Relaxed structures from a DFT study of a stack of HfO2/nitrided SiO2 on Si(001)

They can include metastable forms and reference structures, such as a clean host or a free molecule. Learned potentials proposed many of the starting structures, and made any amorphous part.

A periodic cell (H4Hf33N8O122Si124), relaxed in r2SCAN:
291
Lattice="10.8885 0 0 0 10.8885 0 0.129 1.8907 38.3862" pbc="T T T"
O 0.247 6.111 0.004
O 2.254 8.237 0.047
Si 6.529 1.258 0.291
Si 1.68 2.233 0.254
Si 7.026 7.472 0.322
Si 9.161 9.771 0.325
Si 9.97 4.986 0.353
Si 4.721 10.56 0.416
Si 3.856 4.446 0.506
Si 1.23 7.166 0.812
Si 2.824 0.567 1.516
Si 5.55 3.153 1.503
Si 0.066 3.267 1.638
Si 8.245 5.962 1.639
Si 5.489 8.69 1.646
Si 8.13 0.419 1.77
Si 10.775 8.751 1.765
Si 2.736 5.865 1.986
Si 6.866 4.547 2.93
Si 1.42 10.11 2.938
Si 4.13 1.891 2.987
Si 9.566 1.872 2.969
Si 9.477 7.335 3.123
Si 4.151 7.355 3.079
Si 6.809 9.95 3.145
Si 1.332 4.503 3.213
Si 0.068 0.543 4.35
Si 5.434 0.498 4.392
Si 8.204 3.224 4.353
Si 5.535 5.942 4.36
Si 2.736 8.723 4.367
Si 2.784 3.179 4.458
Si 10.867 5.957 4.457
Si 8.164 8.651 4.515
Si 6.83 1.862 5.717
Si 4.147 4.6 5.736
Si 1.394 7.336 5.741
Si 9.588 10.056 5.736
Si 1.399 1.842 5.803
Si 9.52 4.575 5.79
Si 6.827 7.275 5.833
Si 4.085 10.047 5.78
Si 8.2 0.513 7.082
Si 0.029 3.229 7.136
Si 5.486 3.223 7.099
Si 2.771 5.963 7.084
Si 0.026 8.68 7.106
Si 5.449 8.673 7.138
Si 2.741 0.489 7.173
Si 8.194 5.93 7.181
Si 4.117 1.886 8.492
Si 9.529 1.859 8.475
Si 1.413 4.612 8.468
Si 6.81 4.573 8.495
Si 4.104 7.298 8.49
Si 9.593 7.304 8.505
Si 1.362 10.01 8.495
Si 6.849 10.048 8.473
Si 5.49 0.532 9.848
Si 10.89 0.497 9.827
Si 8.189 3.243 9.834
Si 2.704 8.622 9.825
Si 8.198 8.658 9.831
Si 2.761 3.265 9.855
Si 5.453 5.924 9.856
Si 0.095 5.958 9.881
Si 4.067 10.002 11.099
Si 1.348 1.9 11.153
Si 6.813 1.957 11.226
Si 9.589 4.573 11.182
Si 6.855 7.262 11.183
Si 9.575 9.991 11.196
Si 4.084 4.628 11.286
Si 1.469 7.271 11.318
Si 5.366 8.576 12.429
Si 2.714 11.392 12.416
Si 8.209 11.431 12.445
Si 10.921 3.243 12.592
Si 8.271 5.928 12.56
Si 0.065 8.636 12.598
Si 5.454 3.327 12.665
Si 2.831 5.953 12.812
Si 6.706 10.075 13.546
Si 3.979 1.879 13.815
Si 9.54 1.806 13.89
Si 1.437 10.046 13.861
Si 6.878 4.705 14.048
Si 9.636 7.271 13.994
Si 1.36 4.57 14.101
Si 4.305 7.322 14.191
Si 7.825 8.501 14.735
Si 5.194 11.166 14.941
Si 8.368 3.338 15.213
Si 3.024 8.999 15.232
Si 0.209 11.515 15.204
Si 2.415 2.839 15.299
Si 6.489 6.709 15.357
Si 10.592 5.604 15.493
O 9.507 4.413 15.602
O 4.152 10.12 15.637
O 1.276 1.735 15.79
H 7.984 9.151 16.042
O 5.981 1.012 16.127
O 10.365 10.7 16.42
H 3.105 3.33 16.512
O 7.85 2.738 16.642
O 2.271 8.577 16.62
O 7.268 6.717 16.898
O 10.793 5.877 17.106
Si 7.005 1.498 17.242
O 7.992 11.156 17.58
Si 9.407 10.374 17.672
O 2.29 6.27 17.824
O 4.461 7.814 17.822
O 9.247 8.738 17.817
Si 2.829 7.785 17.932
Si 7.977 7.722 18.02
O 6.059 2.002 18.449
Si 0.874 5.69 18.397
O 6.817 8.75 18.474
O 1.406 4.162 18.786
O 4.211 3.946 18.866
O 10.102 11.011 18.996
Si 5.42 8.227 19.066
Si 5.641 3.295 19.301
O 8.293 6.727 19.311
N 2.399 8.335 19.45
N 6.892 4.336 19.583
Si 2.792 4.217 19.656
O 0.266 6.402 19.734
O 2.719 11.077 19.84
O 5.72 6.885 19.942
O 4.823 9.424 19.958
Si 7.02 5.925 20.073
Si 3.221 9.581 20.227
O 8.392 1.91 20.297
Si 9.585 11.757 20.324
O 2.787 5.521 20.58
O 2.842 2.888 20.681
O 0.081 1.694 20.898
O 5.482 2.689 20.918
O 9.786 4.232 21.095
Hf 1.806 7.286 21.2
Hf 7.739 3.534 21.443
O 9.396 10.603 21.428
Hf 9.747 6.339 21.494
O 10.776 8.267 21.591
Hf 1.933 11.539 21.579
Si 4.082 2.764 21.741
N 7.581 5.699 21.676
Si 10.604 3.036 21.869
N 2.69 9.441 21.862
O 8.334 8.217 21.962
Si 9.586 9.206 22.177
O 0.644 5.893 22.312
O 3.604 1.398 22.492
O 1.074 3.328 22.625
O 9.331 2.505 22.73
O 4.081 3.98 22.807
O 2.991 6.752 22.864
O 5.483 8.169 23.038
Hf 7.121 7.145 23.249
O 7.006 3.406 23.389
Hf 2.153 4.949 23.413
O 1.359 11.31 23.499
O 9.224 6.348 23.657
Hf 3.651 8.537 23.667
O 9.701 9.589 23.754
O 1.452 8.37 24.305
Hf 8.363 2.306 24.542
Hf 3.072 1.274 24.586
O 4.941 2.116 24.626
Hf 5.352 4.13 24.552
O 6.385 5.885 24.761
O 7.104 11.574 24.756
Hf 0.566 9.995 24.944
O 2.05 3.02 25.047
O 1.087 5.647 24.983
O 3.594 10.277 25.03
O 3.611 4.927 25.142
O 7.505 8.296 25.057
O 9.819 11.836 25.073
O 9.912 3.661 25.175
Hf 9.942 5.649 25.341
Hf 8.313 10.099 25.343
O 3.749 7.651 25.506
Hf 0.331 2.293 25.962
Hf 1.948 7.234 26.001
O 1.497 11.503 26.007
O 9.949 9.489 26.293
O 7.718 2.586 26.437
Hf 5.779 1.418 26.472
Hf 6.92 6.86 26.54
O 5.335 3.598 26.616
O 8.491 5.734 26.634
O 3.658 1.618 26.699
Hf 3.22 3.788 26.842
O 1.434 9.071 26.754
O 10.871 6.7 27.044
Hf 3.066 10.398 27.193
O 5.587 8.194 27.33
O 7.702 10.894 27.271
O 10.228 1.806 27.625
O 1.399 3.241 27.588
O 2.623 5.939 27.636
O 5.098 10.637 27.554
O 5.849 5.768 27.921
O 8.1 8.213 28
Hf 10.089 8.493 27.992
Hf 8.291 1.816 28.266
O 6.213 1.956 28.423
Hf 6.572 9.555 28.532
Hf 4.393 7.177 28.615
O 3.088 8.794 28.631
O 1.924 11.233 28.663
O 3.879 3.817 28.839
Hf 5.933 3.918 28.804
Hf 0.899 5.739 28.86
Hf 0.726 1.974 29.193
O 7.923 3.606 29.327
O 10.313 10.028 29.262
O 0.561 7.677 29.356
O 10.702 4.088 29.515
O 5.613 8.318 29.834
Hf 1.529 9.597 29.929
O 9.529 1.706 29.979
O 4.633 6.056 30.325
O 7.37 10.489 30.269
O 2.054 5.673 30.364
O 1.988 2.879 30.598
Hf 3.419 4.377 30.796
O 5.521 3.586 30.887
Hf 9.298 3.699 30.893
O 0.848 11.608 30.934
O 8.811 5.597 31.121
O 3.018 9.796 31.16
Hf 9.726 10.919 31.208
O 0.179 9.279 31.644
Hf 5.471 7.467 31.723
Si 6.699 10.666 31.845
Si 6.04 2.667 32.148
N 5.547 11.956 32.055
O 7.725 2.772 32.302
O 0.145 4.116 32.336
Hf 1.182 2.265 32.392
N 5.715 9.382 32.377
Si 8.467 6.394 32.492
O 9.112 7.901 32.521
N 10.117 1.722 32.599
O 6.89 6.486 32.632
O 0.545 6.681 32.6
Hf 3.998 10.469 32.643
Si 10.71 8.136 32.719
N 8.165 10.979 32.654
O 3.078 3.864 32.813
O 3.992 6.953 32.891
Si 8.586 12.483 33.287
Si 10.882 5.356 33.365
O 5.57 3.441 33.498
O 2.598 12.047 33.485
O 9.283 5.579 33.657
O 2.922 9.487 33.997
Si 4.136 3.879 34.074
O 0.312 8.656 34.165
Si 3.965 6.802 34.492
O 1.039 2.521 34.848
O 0.713 5.052 34.787
Si 1.813 8.631 34.778
O 8.276 1.89 34.869
O 4.246 5.261 34.867
Si 2.493 1.751 35.011
O 2.475 7.17 35.014
O 3.671 2.814 35.21
O 5.134 7.694 35.212
Si 0.438 3.788 35.759
O 9.739 3.709 35.973
O 1.596 9.269 36.235
Si 8.678 2.528 36.321
O 2.511 11.671 36.26
O 4.248 9.71 36.626
Si 5.135 8.351 36.687
Si 2.731 10.197 36.876
O 7.39 3.103 37.149
O 1.215 3.724 37.157
O 6.583 8.738 37.294
O 9.555 12.4 37.259
H 9.594 6.362 37.44
H 4.618 12.1 37.386
O 4.456 7.266 37.656
O 2.915 5.268 38.275
O 8.251 10.486 38.26

A periodic cell (H4Hf33N8O122Si124), relaxed in HSE06:
291
Lattice="10.8885 0 0 0 10.8885 0 0.129 1.8907 38.3862" pbc="T T T"
O 0.239 6.115 0.029
O 2.231 8.246 0.055
Si 6.53 1.251 0.308
Si 1.682 2.232 0.278
Si 7.029 7.469 0.347
Si 9.159 9.765 0.342
Si 9.967 4.989 0.377
Si 4.719 10.559 0.446
Si 3.862 4.434 0.531
Si 1.224 7.169 0.827
Si 2.825 0.57 1.542
Si 5.553 3.14 1.525
Si 0.07 3.272 1.657
Si 8.246 5.961 1.664
Si 5.495 8.691 1.668
Si 8.133 0.418 1.784
Si 10.773 8.752 1.785
Si 2.739 5.868 1.994
Si 6.867 4.543 2.945
Si 4.133 1.888 3.007
Si 9.569 1.874 2.979
Si 1.421 10.111 2.954
Si 9.477 7.337 3.14
Si 4.153 7.355 3.091
Si 1.337 4.508 3.227
Si 6.814 9.953 3.16
Si 0.07 0.546 4.36
Si 5.437 0.497 4.404
Si 8.207 3.223 4.362
Si 5.538 5.941 4.367
Si 2.738 8.724 4.376
Si 2.788 3.183 4.468
Si 10.871 5.959 4.466
Si 8.166 8.654 4.528
Si 6.833 1.864 5.724
Si 4.15 4.603 5.742
Si 1.396 7.338 5.747
Si 9.591 10.059 5.742
Si 1.401 1.845 5.808
Si 9.523 4.576 5.795
Si 6.829 7.275 5.838
Si 4.086 10.047 5.787
Si 8.202 0.515 7.084
Si 0.032 3.231 7.137
Si 5.488 3.226 7.1
Si 2.774 5.965 7.085
Si 0.029 8.682 7.107
Si 5.452 8.674 7.14
Si 2.743 0.492 7.174
Si 8.198 5.932 7.182
Si 4.12 1.889 8.49
Si 9.532 1.86 8.472
Si 1.416 4.614 8.465
Si 6.812 4.577 8.492
Si 4.107 7.3 8.488
Si 9.597 7.307 8.502
Si 1.365 10.012 8.492
Si 6.851 10.05 8.47
Si 5.492 0.535 9.841
Si 10.892 0.499 9.82
Si 8.192 3.244 9.823
Si 2.763 3.268 9.848
Si 2.707 8.624 9.817
Si 8.201 8.662 9.823
Si 5.456 5.928 9.851
Si 0.099 5.961 9.874
Si 1.348 1.903 11.141
Si 4.067 10.006 11.087
Si 6.815 1.961 11.214
Si 9.591 4.574 11.166
Si 6.858 7.269 11.174
Si 9.578 9.992 11.187
Si 4.086 4.633 11.274
Si 1.476 7.273 11.309
Si 5.37 8.586 12.413
Si 2.71 11.393 12.399
Si 8.214 11.437 12.428
Si 8.274 5.929 12.538
Si 10.923 3.248 12.575
Si 5.455 3.33 12.646
Si 0.07 8.636 12.583
Si 2.835 5.956 12.799
Si 6.711 10.083 13.528
Si 3.979 1.881 13.791
Si 1.436 10.049 13.848
Si 9.544 1.813 13.871
Si 6.88 4.709 14.019
Si 9.643 7.261 13.967
Si 1.361 4.57 14.081
Si 4.31 7.331 14.167
Si 7.832 8.493 14.694
Si 5.194 11.173 14.92
Si 8.366 3.345 15.187
Si 3.029 9.004 15.213
Si 0.208 11.521 15.191
Si 2.416 2.838 15.273
Si 6.482 6.716 15.313
Si 10.595 5.598 15.472
O 9.505 4.415 15.578
O 4.154 10.123 15.607
O 1.278 1.738 15.763
H 7.994 9.136 16.003
O 5.957 1.028 16.113
O 10.359 10.718 16.41
H 3.106 3.331 16.485
O 7.832 2.746 16.606
O 2.279 8.586 16.6
O 7.24 6.742 16.858
O 10.799 5.871 17.081
Si 6.992 1.511 17.216
O 7.98 11.17 17.544
Si 9.391 10.389 17.651
O 2.28 6.289 17.808
O 4.451 7.818 17.816
O 9.22 8.755 17.788
Si 2.822 7.799 17.918
Si 7.951 7.735 17.984
O 6.064 2.014 18.434
Si 0.873 5.698 18.38
O 6.797 8.76 18.453
O 4.211 3.946 18.847
O 1.413 4.175 18.763
O 10.073 11.024 18.982
Si 5.411 8.227 19.055
Si 5.635 3.297 19.294
O 8.271 6.732 19.263
N 2.39 8.351 19.433
Si 2.796 4.23 19.633
N 6.884 4.337 19.588
O 0.261 6.402 19.718
O 2.728 11.085 19.843
O 5.72 6.888 19.926
O 4.819 9.418 19.955
Si 7.022 5.933 20.052
Si 3.22 9.585 20.215
O 8.391 1.91 20.312
Si 9.579 11.756 20.323
O 2.793 5.541 20.543
O 2.835 2.915 20.669
O 0.077 1.686 20.903
O 5.465 2.69 20.904
O 9.785 4.226 21.101
Hf 1.807 7.283 21.177
Hf 7.741 3.544 21.436
O 9.407 10.591 21.415
Hf 9.75 6.337 21.496
O 10.774 8.259 21.593
Hf 1.93 11.516 21.58
Si 4.067 2.772 21.726
N 7.591 5.712 21.654
N 2.684 9.438 21.848
Si 10.6 3.03 21.871
O 8.34 8.216 21.966
Si 9.589 9.203 22.177
O 0.652 5.889 22.294
O 3.588 1.411 22.482
O 1.065 3.33 22.63
O 9.33 2.504 22.733
O 4.077 3.98 22.8
O 2.983 6.753 22.848
O 5.48 8.161 23.044
Hf 7.121 7.147 23.247
O 7.01 3.412 23.386
Hf 2.15 4.953 23.407
O 1.37 11.305 23.505
O 9.223 6.335 23.647
Hf 3.646 8.531 23.664
O 9.705 9.596 23.75
O 1.458 8.372 24.31
Hf 8.364 2.304 24.539
Hf 5.349 4.127 24.544
Hf 3.073 1.271 24.586
O 4.942 2.116 24.626
O 6.383 5.884 24.758
O 7.111 11.572 24.758
Hf 0.571 9.994 24.947
O 1.083 5.654 24.974
O 3.593 10.276 25.032
O 2.05 3.01 25.057
O 3.607 4.913 25.135
O 7.503 8.297 25.056
O 9.818 11.834 25.081
O 9.909 3.658 25.186
Hf 9.94 5.648 25.335
Hf 8.316 10.098 25.348
O 3.744 7.644 25.493
Hf 0.333 2.291 25.966
Hf 1.949 7.232 26.003
O 1.5 11.501 26.008
O 9.952 9.47 26.285
O 7.712 2.587 26.43
Hf 5.779 1.419 26.473
Hf 6.91 6.865 26.538
O 5.331 3.599 26.614
O 8.492 5.757 26.622
O 3.659 1.613 26.696
Hf 3.221 3.782 26.84
O 1.44 9.071 26.753
O 10.874 6.692 27.041
Hf 3.067 10.398 27.197
O 5.581 8.19 27.344
O 7.7 10.896 27.276
O 10.235 1.81 27.629
O 1.399 3.243 27.593
O 2.618 5.934 27.63
O 5.1 10.638 27.553
O 5.852 5.769 27.933
O 8.095 8.222 27.996
Hf 10.088 8.484 27.991
Hf 8.295 1.828 28.256
O 6.221 1.958 28.418
Hf 6.568 9.556 28.538
Hf 4.397 7.172 28.635
O 3.089 8.791 28.64
O 1.922 11.225 28.672
O 3.884 3.822 28.84
Hf 5.935 3.916 28.808
Hf 0.896 5.726 28.859
Hf 0.728 1.973 29.197
O 7.923 3.598 29.34
O 0.554 7.664 29.348
O 10.317 10.014 29.266
O 10.706 4.073 29.535
O 5.622 8.306 29.841
Hf 1.526 9.59 29.934
O 9.525 1.696 29.967
O 2.065 5.67 30.347
O 4.641 6.052 30.346
O 7.37 10.48 30.281
O 1.991 2.869 30.611
Hf 3.42 4.372 30.797
O 5.509 3.569 30.889
Hf 9.303 3.673 30.917
O 0.833 11.609 30.94
O 8.825 5.572 31.161
O 3.001 9.797 31.179
Hf 9.72 10.92 31.203
O 0.163 9.267 31.642
Hf 5.492 7.464 31.735
Si 6.702 10.663 31.853
N 5.546 11.946 32.062
Si 6.028 2.657 32.154
O 7.705 2.768 32.311
Hf 1.178 2.269 32.397
O 0.157 4.12 32.361
N 5.717 9.383 32.379
Si 8.481 6.381 32.521
N 10.092 1.761 32.565
O 6.907 6.487 32.647
O 0.546 6.678 32.633
O 9.12 7.888 32.552
Hf 4.001 10.465 32.649
Si 10.714 8.135 32.734
N 8.169 10.981 32.659
O 3.078 3.862 32.814
O 4.018 6.967 32.91
Si 8.577 12.49 33.286
Si 10.885 5.353 33.395
O 5.556 3.429 33.5
O 2.586 12.049 33.492
O 9.291 5.573 33.691
O 2.946 9.497 34.027
Si 4.129 3.877 34.077
O 0.337 8.677 34.162
Si 3.977 6.803 34.505
O 0.71 5.039 34.816
Si 1.831 8.635 34.786
O 8.289 1.893 34.873
O 1.032 2.509 34.875
O 4.248 5.258 34.865
Si 2.489 1.746 35.019
O 2.484 7.172 35.013
O 3.659 2.815 35.211
O 5.139 7.685 35.243
Si 0.437 3.777 35.788
O 9.741 3.696 36.007
O 1.604 9.258 36.245
Si 8.674 2.518 36.335
O 2.532 11.657 36.258
Si 5.142 8.337 36.718
O 4.247 9.689 36.67
Si 2.733 10.189 36.89
O 7.387 3.09 37.165
O 1.215 3.719 37.184
O 6.585 8.733 37.322
O 9.542 12.383 37.271
H 4.607 12.098 37.418
H 9.586 6.366 37.467
O 4.483 7.241 37.684
O 2.919 5.26 38.303
O 8.256 10.475 38.29
